Relaxed structures: SrFI on HfSSe

In the stack, the two sheets are strained by up to about 3% to share a cell.

The stack (F20Hf15I20S15Se15Sr20), relaxed in r2SCAN+rVV10:
105
Lattice="13.3087 0 0 -0.2557 13.3063 0 0 0 26.6252" pbc="T T F"
S 7.691 0.285 6.999
S 4.124 1.175 7
S 0.558 2.065 7
S 10.302 2.952 6.997
S 6.733 3.84 6.999
S 3.167 4.725 7.001
S 12.911 5.61 6.998
S 9.343 6.5 7.001
S 5.778 7.388 7.004
S 2.214 8.274 7.001
S 11.955 9.163 7.004
S 8.389 10.049 7.006
S 4.824 10.934 7.002
S 1.257 11.82 7.004
S 11 12.706 7.003
Hf 13.307 0.003 8.385
Hf 9.742 0.889 8.382
Hf 6.176 1.776 8.381
Hf 2.609 2.664 8.382
Hf 12.352 3.551 8.382
Hf 8.786 4.437 8.382
Hf 5.219 5.323 8.384
Hf 1.652 6.209 8.384
Hf 11.396 7.096 8.385
Hf 7.83 7.984 8.388
Hf 4.265 8.871 8.389
Hf 0.699 9.758 8.389
Hf 10.44 10.646 8.39
Hf 6.874 11.534 8.388
Hf 3.308 12.422 8.387
Se 2.052 0.602 9.984
Se 11.798 1.488 9.975
Se 8.235 2.373 9.975
Se 4.669 3.257 9.983
Se 1.101 4.143 9.993
Se 10.839 5.031 9.994
Se 7.27 5.918 9.992
Se 3.704 6.803 9.988
Se 0.139 7.689 9.986
Se 9.884 8.577 9.991
Se 6.32 9.466 9.997
Se 2.754 10.355 10
Se 12.496 11.242 10.003
Se 8.93 12.13 10.001
Se 5.362 13.019 9.993
I 11.608 0.828 13.643
I 7.584 2.164 13.642
I 3.565 3.498 13.632
I 12.862 4.829 13.623
I 8.852 6.159 13.623
I 4.835 7.491 13.628
I 0.814 8.824 13.629
I 10.101 10.153 13.625
I 6.083 11.478 13.625
I 2.066 12.803 13.633
Sr 4.955 0.834 15.278
Sr 0.938 2.166 15.278
Sr 10.228 3.497 15.278
Sr 6.21 4.828 15.278
Sr 2.191 6.158 15.277
Sr 11.482 7.489 15.277
Sr 7.464 8.82 15.276
Sr 3.446 10.15 15.277
Sr 12.736 11.479 15.277
Sr 8.718 12.809 15.278
F 0.311 0.171 16.628
F 6.964 0.171 16.624
F 2.946 1.502 16.624
F 9.601 1.502 16.628
F 5.582 2.833 16.628
F 12.237 2.833 16.623
F 1.564 4.163 16.628
F 8.219 4.163 16.623
F 4.201 5.494 16.623
F 10.855 5.493 16.628
F 0.182 6.824 16.623
F 6.837 6.824 16.629
F 2.819 8.154 16.629
F 9.473 8.155 16.623
F 5.455 9.485 16.624
F 12.109 9.485 16.629
F 1.437 10.816 16.625
F 8.091 10.816 16.629
F 4.073 12.147 16.629
F 10.727 12.146 16.625
Sr 11.61 0.835 17.974
Sr 7.592 2.165 17.974
Sr 3.573 3.496 17.974
Sr 12.864 4.827 17.974
Sr 8.846 6.158 17.974
Sr 4.828 7.488 17.974
Sr 0.81 8.819 17.974
Sr 10.1 10.149 17.974
Sr 6.082 11.48 17.974
Sr 2.064 12.81 17.974
I 4.956 0.835 19.625
I 0.937 2.165 19.625
I 10.228 3.496 19.625
I 6.21 4.826 19.625
I 2.192 6.157 19.626
I 11.482 7.488 19.626
I 7.464 8.818 19.626
I 3.446 10.149 19.626
I 12.736 11.48 19.626
I 8.718 12.81 19.626
